Relaxed structures: C2/m TiO(001) on Fm-3m Ar(110)

3 cells of TiO(001) on 3 of Ar(110), with [1-10] along [001]; the film is strained by +1.8% and −3.0% in the plane and +0.4% along its normal. The learned potential PET-MAD placed the film on the substrate, for up to three pairs of terminations. DFT then relaxed up to 6 Å on each side of the interface, with the rest of the substrate held and the rest of the film rigid, and the same atoms of each slab alone.

The interface (30 Ar, 45 O and 45 Ti atoms), relaxed in r2SCAN+rVV10:
120
Lattice="0 5.1765 0 -10.981 0 0 0 0 50.4" pbc="T T F"
Ar -9.166 2.585 7.203
Ar -5.506 2.585 7.203
Ar -1.846 2.585 7.203
Ar -7.33 5.165 9.128
Ar -3.669 5.165 9.128
Ar -0.009 5.165 9.128
Ar -9.161 2.585 11.038
Ar -5.501 2.585 11.038
Ar -1.841 2.585 11.038
Ar -7.321 0 13.035
Ar -3.66 0 13.035
Ar 0 0 13.035
Ar -9.151 2.588 14.866
Ar -5.49 2.588 14.866
Ar -1.83 2.588 14.866
Ar -7.321 0 16.696
Ar -3.66 0 16.696
Ar 0 0 16.696
Ar -9.151 2.588 18.526
Ar -5.49 2.588 18.526
Ar -1.83 2.588 18.526
Ar -7.242 0.007 20.496
Ar -3.624 5.134 20.488
Ar -10.885 5.172 20.487
Ar -1.737 2.557 22.269
Ar -8.943 2.597 22.462
Ar -5.347 1.822 23.149
Ar -10.937 1.13 25.038
Ar -3.372 3.972 25.108
Ar -7.415 4.842 25.067
O -4.676 0.855 27.548
O -8.337 2.569 27.539
O -1.007 4.301 27.548
Ti -2.814 0.053 27.77
Ti -6.477 1.765 27.762
Ti -10.14 3.484 27.764
O -7.215 0.056 28.525
O -10.875 1.783 28.53
O -3.555 3.51 28.531
Ti -9.037 0.936 28.566
Ti -1.722 2.664 28.558
Ti -5.378 4.384 28.559
Ti -0.598 0.072 29.437
Ti -4.261 1.801 29.438
Ti -7.922 3.526 29.437
O -5.005 0.08 30.414
Ti -6.745 1.15 30.36
O -8.665 1.807 30.418
Ti -10.404 2.877 30.363
O -1.344 3.53 30.415
Ti -3.086 4.598 30.364
Ti -9.413 0.058 31.273
O -0.188 1.087 31.267
Ti -2.092 1.783 31.272
O -3.849 2.81 31.27
Ti -5.753 3.508 31.273
O -7.508 4.538 31.267
O -2.778 0.131 32.233
O -6.439 1.856 32.233
O -10.099 3.582 32.234
Ti -7.137 0.219 33.22
O -9.023 0.941 33.167
Ti -10.797 1.944 33.22
O -1.702 2.666 33.167
Ti -3.477 3.67 33.22
O -5.363 4.391 33.167
Ti -2.46 0.865 34.047
Ti -6.12 2.591 34.047
Ti -9.781 4.316 34.047
O -0.547 0.222 34.163
O -4.208 1.948 34.163
O -7.868 3.673 34.163
Ti -4.946 0.197 35.018
Ti -8.606 1.923 35.018
Ti -1.286 3.648 35.018
O -9.35 0.171 35.873
O -2.029 1.897 35.873
O -5.69 3.622 35.873
Ti -0.118 1.254 35.989
Ti -3.779 2.98 35.989
Ti -7.439 4.705 35.989
Ti -2.759 0.174 36.817
Ti -6.419 1.899 36.817
Ti -10.079 3.625 36.817
O -4.532 1.178 36.87
O -8.192 2.903 36.87
O -0.872 4.629 36.87
O -7.121 0.251 37.808
O -10.781 1.976 37.808
O -3.46 3.702 37.808
O -2.381 1.056 38.719
O -6.042 2.781 38.719
O -9.702 4.507 38.719
Ti -0.504 0.294 38.751
Ti -4.165 2.019 38.751
Ti -7.825 3.745 38.751
Ti -6.804 1.01 39.615
Ti -10.464 2.735 39.615
Ti -3.144 4.461 39.615
O -4.91 0.292 39.679
O -8.571 2.018 39.679
O -1.25 3.743 39.679
Ti -9.296 0.301 40.56
Ti -1.975 2.027 40.56
Ti -5.636 3.752 40.56
O -2.712 0.269 41.456
O -6.373 1.994 41.456
O -10.033 3.72 41.456
Ti -4.462 1.304 41.636
Ti -8.123 3.03 41.636
Ti -0.802 4.755 41.636
O -8.884 1.282 42.348
O -1.563 3.007 42.348
O -5.224 4.733 42.348
Ti -7.133 0.26 42.443
Ti -10.793 1.986 42.443
Ti -3.473 3.711 42.443
O -0.477 0.458 43.193
O -4.138 2.184 43.193
O -7.798 3.909 43.193

The strained slab of C2/m TiO(001) alone (45 O and 45 Ti atoms), relaxed in r2SCAN+rVV10:
90
Lattice="0 5.1765 0 -10.981 0 0 0 0 28.8" pbc="T T F"
O -4.69 0.826 6.582
O -8.35 2.552 6.582
O -1.03 4.277 6.582
Ti -2.832 0.022 6.779
Ti -6.493 1.747 6.779
Ti -10.153 3.473 6.778
O -7.226 0.047 7.571
Ti -9.055 0.913 7.584
O -10.886 1.773 7.571
Ti -1.735 2.638 7.584
O -3.566 3.498 7.571
Ti -5.395 4.364 7.584
Ti -0.613 0.061 8.467
Ti -4.273 1.787 8.467
Ti -7.934 3.512 8.467
O -5.018 0.065 9.438
Ti -6.753 1.143 9.391
O -8.678 1.79 9.438
Ti -10.414 2.869 9.391
O -1.357 3.515 9.438
Ti -3.093 4.594 9.391
Ti -9.425 0.045 10.3
O -0.198 1.077 10.296
Ti -2.104 1.77 10.3
O -3.859 2.802 10.296
Ti -5.765 3.496 10.3
O -7.519 4.527 10.296
O -2.792 0.119 11.263
O -6.452 1.845 11.263
O -10.112 3.57 11.263
Ti -7.15 0.205 12.249
O -9.036 0.927 12.197
Ti -10.81 1.931 12.249
O -1.715 2.653 12.197
Ti -3.489 3.656 12.249
O -5.375 4.378 12.197
Ti -2.473 0.852 13.077
Ti -6.133 2.578 13.077
Ti -9.793 4.303 13.077
O -0.56 0.209 13.192
O -4.22 1.935 13.192
O -7.881 3.66 13.192
Ti -4.959 0.184 14.047
Ti -8.619 1.909 14.047
Ti -1.298 3.635 14.047
O -9.363 0.158 14.902
O -2.042 1.884 14.902
O -5.702 3.609 14.902
Ti -0.131 1.241 15.018
Ti -3.791 2.967 15.018
Ti -7.452 4.692 15.018
Ti -2.771 0.161 15.846
Ti -6.432 1.886 15.846
Ti -10.092 3.612 15.846
O -4.545 1.165 15.899
O -8.205 2.89 15.899
O -0.884 4.616 15.899
O -7.133 0.238 16.837
O -10.794 1.963 16.837
O -3.473 3.689 16.837
O -2.394 1.043 17.748
O -6.054 2.768 17.748
O -9.714 4.494 17.748
Ti -0.517 0.281 17.78
Ti -4.177 2.006 17.78
Ti -7.838 3.732 17.78
Ti -6.817 0.997 18.644
Ti -10.477 2.722 18.644
Ti -3.156 4.448 18.644
O -4.923 0.279 18.708
O -8.583 2.005 18.708
O -1.263 3.73 18.708
Ti -9.309 0.288 19.59
Ti -1.988 2.014 19.59
Ti -5.648 3.739 19.59
O -2.725 0.256 20.486
O -6.385 1.981 20.486
O -10.046 3.707 20.486
Ti -4.475 1.291 20.666
Ti -8.135 3.017 20.666
Ti -0.815 4.742 20.666
O -8.897 1.269 21.377
O -1.576 2.994 21.377
O -5.236 4.72 21.377
Ti -7.146 0.247 21.472
Ti -10.806 1.972 21.472
Ti -3.485 3.698 21.472
O -0.49 0.445 22.222
O -4.15 2.171 22.222
O -7.811 3.896 22.222

The interface (30 Ar, 45 O and 45 Ti atoms), relaxed in r2SCAN+rVV10:
120
Lattice="0 5.1765 0 -10.981 0 0 0 0 50.4" pbc="T T F"
Ar -9.166 2.585 7.626
Ar -5.506 2.585 7.626
Ar -1.846 2.585 7.626
Ar -7.33 5.165 9.551
Ar -3.669 5.165 9.551
Ar -0.009 5.165 9.551
Ar -9.161 2.585 11.462
Ar -5.501 2.585 11.462
Ar -1.841 2.585 11.462
Ar -7.321 0 13.459
Ar -3.66 0 13.459
Ar 0 0 13.459
Ar -9.151 2.588 15.289
Ar -5.49 2.588 15.289
Ar -1.83 2.588 15.289
Ar -7.321 0 17.119
Ar -3.66 0 17.119
Ar 0 0 17.119
Ar -9.151 2.588 18.949
Ar -5.49 2.588 18.949
Ar -1.83 2.588 18.949
Ar -10.797 5.174 20.801
Ar -3.516 0 20.878
Ar -7.215 0.042 21.153
Ar -1.46 2.591 22.55
Ar -5.157 2.613 22.808
Ar -8.593 2.805 23.808
Ar -10.875 0.181 24.547
Ar -6.481 0.291 25.275
Ar -3.006 3.942 25.309
O -1.729 1.317 27.143
O -9.047 4.747 27.148
O -5.408 3.029 27.159
Ti -9.722 3.196 27.843
O -4.295 0.504 27.93
Ti -6.069 1.47 27.863
O -7.963 2.22 27.927
O -0.628 3.959 27.925
Ti -2.402 4.94 27.87
Ti -8.712 0.484 28.669
Ti -1.385 2.23 28.651
Ti -5.046 3.947 28.664
O -10.448 1.557 28.871
O -3.129 3.278 28.869
O -6.792 4.997 28.876
Ti -3.868 1.508 29.719
Ti -7.532 3.232 29.724
Ti -0.209 4.962 29.719
O -8.27 1.488 30.568
O -0.947 3.214 30.563
O -4.609 4.939 30.567
Ti -6.336 0.863 30.673
Ti -9.993 2.592 30.672
Ti -2.674 4.311 30.675
Ti -1.681 1.516 31.519
Ti -5.341 3.24 31.521
Ti -9.002 4.966 31.523
O -10.76 0.81 31.553
O -3.44 2.53 31.556
O -7.1 4.257 31.557
O -6.025 1.595 32.489
O -9.685 3.32 32.489
O -2.365 5.046 32.489
O -8.613 0.668 33.428
O -1.292 2.394 33.428
O -4.953 4.119 33.428
Ti -10.387 1.672 33.48
Ti -3.067 3.397 33.48
Ti -6.727 5.123 33.48
Ti -2.05 0.593 34.307
Ti -5.71 2.319 34.307
Ti -9.371 4.044 34.307
O -3.798 1.676 34.423
O -7.458 3.401 34.423
O -0.137 5.127 34.423
Ti -8.196 1.651 35.278
Ti -0.876 3.376 35.278
Ti -4.536 5.101 35.278
O -1.619 1.625 36.133
O -5.28 3.35 36.133
O -8.94 5.076 36.133
Ti -10.689 0.982 36.249
Ti -3.369 2.708 36.249
Ti -7.029 4.433 36.249
O -4.122 0.906 37.13
Ti -6.009 1.627 37.077
O -7.782 2.631 37.13
Ti -9.669 3.353 37.077
O -0.462 4.356 37.13
Ti -2.349 5.078 37.077
O -10.373 1.712 38.067
O -3.052 3.438 38.067
O -6.712 5.163 38.067
Ti -0.094 0.028 38.996
O -1.963 0.801 38.969
Ti -3.754 1.753 38.996
O -5.624 2.527 38.969
Ti -7.414 3.479 38.996
O -9.284 4.252 38.969
Ti -6.378 0.78 39.905
O -8.175 1.713 39.864
Ti -10.039 2.505 39.905
O -0.855 3.438 39.864
Ti -2.718 4.231 39.905
O -4.515 5.164 39.864
Ti -8.913 0.004 40.874
Ti -1.593 1.729 40.874
Ti -5.253 3.455 40.874
Ti -4.15 0.835 41.695
Ti -7.811 2.561 41.695
Ti -0.49 4.286 41.695
O -2.295 0.025 41.788
O -5.956 1.75 41.788
O -9.616 3.476 41.788
Ti -6.69 0.08 42.549
Ti -10.35 1.805 42.549
Ti -3.029 3.531 42.549
O -8.524 0.93 42.754
O -1.204 2.655 42.754
O -4.864 4.381 42.754

The strained slab of C2/m TiO(001) alone (45 O and 45 Ti atoms), relaxed in r2SCAN+rVV10:
90
Lattice="0 5.1765 0 -10.981 0 0 0 0 28.8" pbc="T T F"
O -1.751 1.23 6.626
O -5.411 2.955 6.626
O -9.071 4.681 6.625
Ti -6.085 1.398 7.308
Ti -9.745 3.123 7.308
Ti -2.424 4.849 7.309
O -4.314 0.427 7.398
O -7.975 2.153 7.398
O -0.654 3.878 7.398
Ti -8.728 0.42 8.138
Ti -1.407 2.146 8.138
Ti -5.067 3.871 8.138
O -10.464 1.489 8.344
O -3.144 3.215 8.344
O -6.804 4.94 8.344
Ti -3.885 1.446 9.192
Ti -7.545 3.171 9.192
Ti -0.225 4.897 9.192
O -8.282 1.427 10.036
O -0.962 3.152 10.036
O -4.622 4.878 10.036
Ti -6.346 0.807 10.14
Ti -10.007 2.533 10.14
Ti -2.686 4.258 10.14
O -10.772 0.75 11.024
Ti -1.694 1.456 10.994
O -3.452 2.475 11.024
Ti -5.354 3.182 10.994
O -7.112 4.201 11.024
Ti -9.014 4.907 10.994
O -6.038 1.535 11.958
O -9.698 3.261 11.958
O -2.378 4.986 11.958
O -8.626 0.609 12.897
Ti -10.4 1.612 12.949
O -1.306 2.334 12.897
Ti -3.08 3.338 12.949
O -4.966 4.059 12.897
Ti -6.74 5.063 12.949
Ti -2.063 0.533 13.777
Ti -5.723 2.259 13.777
Ti -9.384 3.984 13.777
O -3.811 1.616 13.892
O -7.471 3.341 13.892
O -0.15 5.067 13.892
Ti -8.21 1.591 14.747
Ti -0.889 3.316 14.747
Ti -4.549 5.042 14.747
O -1.633 1.565 15.603
O -5.293 3.29 15.603
O -8.953 5.016 15.603
Ti -10.703 0.922 15.718
Ti -3.382 2.648 15.718
Ti -7.042 4.373 15.718
Ti -6.022 1.567 16.547
Ti -9.682 3.293 16.547
Ti -2.362 5.018 16.547
O -4.135 0.846 16.599
O -7.795 2.571 16.599
O -0.475 4.297 16.599
O -10.386 1.652 17.536
O -3.065 3.378 17.536
O -6.725 5.103 17.536
O -1.977 0.741 18.438
O -5.637 2.467 18.438
O -9.297 4.192 18.438
Ti -3.767 1.693 18.465
Ti -7.427 3.419 18.465
Ti -0.107 5.144 18.465
O -8.188 1.653 19.333
O -0.868 3.378 19.333
O -4.528 5.104 19.333
Ti -6.391 0.72 19.374
Ti -10.052 2.445 19.374
Ti -2.731 4.171 19.374
Ti -1.606 1.669 20.343
Ti -5.266 3.395 20.343
Ti -8.926 5.12 20.343
Ti -4.164 0.775 21.164
Ti -7.824 2.501 21.164
Ti -0.503 4.226 21.164
O -5.969 1.691 21.257
O -9.629 3.416 21.257
O -2.308 5.142 21.257
Ti -6.703 0.02 22.018
Ti -10.363 1.745 22.018
Ti -3.043 3.471 22.018
O -8.538 0.87 22.223
O -1.217 2.595 22.223
O -4.877 4.321 22.223
